Relaxed crystal structures

RuSiSe (Pmn21), relaxed in r2SCAN:
{"group": "Pmn2_1", "cell": {"a": 2.973, "b": 5.413, "c": 6.149}, "sites": [["Ru", "2a", 0, 0.7535, 0], ["Si", "2a", 0, 0.9295, 0.3477], ["Se", "2a", 0, 0.5824, 0.6117]]}

RuSiSe (P21/c), relaxed in r2SCAN:
{"group": "P2_1/c", "cell": {"a": 6.151, "b": 6.185, "c": 6.119, "beta": 121.98}, "sites": [["Ru", "4e", 0.2511, 0.0009, 0.24], ["Si", "4e", 0.345, 0.3454, 0.1513], ["Se", "4e", 0.1637, 0.6122, 0.3163]]}

Be3SiP2Se2 (P-4m2), relaxed in r2SCAN:
{"group": "P-4m2", "cell": {"a": 3.627, "c": 10.291}, "sites": [["Si", "1a", 0, 0, 0], ["P", "2g", 0, 0.5, 0.1323], ["Be", "2f", 0.5, 0.5, 0.2472], ["Se", "2g", 0, 0.5, 0.6259], ["Be", "1d", 0, 0, 0.5]]}

Be4Si3P2Se3 (P-4m2), relaxed in r2SCAN:
{"group": "P-4m2", "cell": {"a": 3.683, "c": 15.551}, "sites": [["Si", "1a", 0, 0, 0], ["Si", "2g", 0, 0.5, 0.0901], ["P", "2f", 0.5, 0.5, 0.1772], ["Be", "2g", 0, 0.5, 0.7481], ["Se", "2e", 0, 0, 0.3351], ["Be", "2g", 0, 0.5, 0.4175], ["Se", "1c", 0.5, 0.5, 0.5]]}

Be4SiAs2Se3 (I-4m2), relaxed in r2SCAN:
{"group": "I-4m2", "cell": {"a": 3.706, "c": 26.078}, "sites": [["Si", "2a", 0, 0, 0], ["As", "4f", 0, 0.5, 0.0555], ["Be", "4e", 0, 0, 0.6031], ["Se", "4f", 0, 0.5, 0.8478], ["Be", "4e", 0, 0, 0.2011], ["Se", "2c", 0, 0.5, 0.25]]}

Zn3SiAs2Se2 (P-4m2), relaxed in r2SCAN:
{"group": "P-4m2", "cell": {"a": 3.938, "c": 11.395}, "sites": [["Si", "1a", 0, 0, 0], ["As", "2g", 0, 0.5, 0.1216], ["Zn", "2f", 0.5, 0.5, 0.2451], ["Se", "2g", 0, 0.5, 0.6269], ["Zn", "1d", 0, 0, 0.5]]}

Be3SiAs2Se2 (P-4m2), relaxed in r2SCAN:
{"group": "P-4m2", "cell": {"a": 3.719, "c": 20.919}, "sites": [["Be", "1a", 0, 0, 0], ["As", "2g", 0, 0.5, 0.0591], ["Si", "2f", 0.5, 0.5, 0.1284], ["As", "2g", 0, 0.5, 0.8025], ["Be", "2e", 0, 0, 0.2566], ["Se", "2g", 0, 0.5, 0.3177], ["Be", "2f", 0.5, 0.5, 0.3785], ["Se", "2g", 0, 0.5, 0.5608], ["Be", "1d", 0, 0, 0.5]]}

Be3SiAs2Se2 (Pmc21), relaxed in r2SCAN:
{"group": "Pmc2_1", "cell": {"a": 3.701, "b": 12.8, "c": 6.116}, "sites": [["Si", "2b", 0.5, 0.0825, 0.5], ["Be", "2a", 0, 0.171, -0.003], ["Be", "2a", 0, 0.3389, 0.5114], ["Be", "2b", 0.5, 0.4178, 0.0076], ["As", "2b", 0.5, 0.0918, 0.8837], ["As", "2a", 0, 0.1763, 0.3663], ["Se", "2a", 0, 0.3375, 0.8801], ["Se", "2b", 0.5, 0.4182, 0.3805]]}
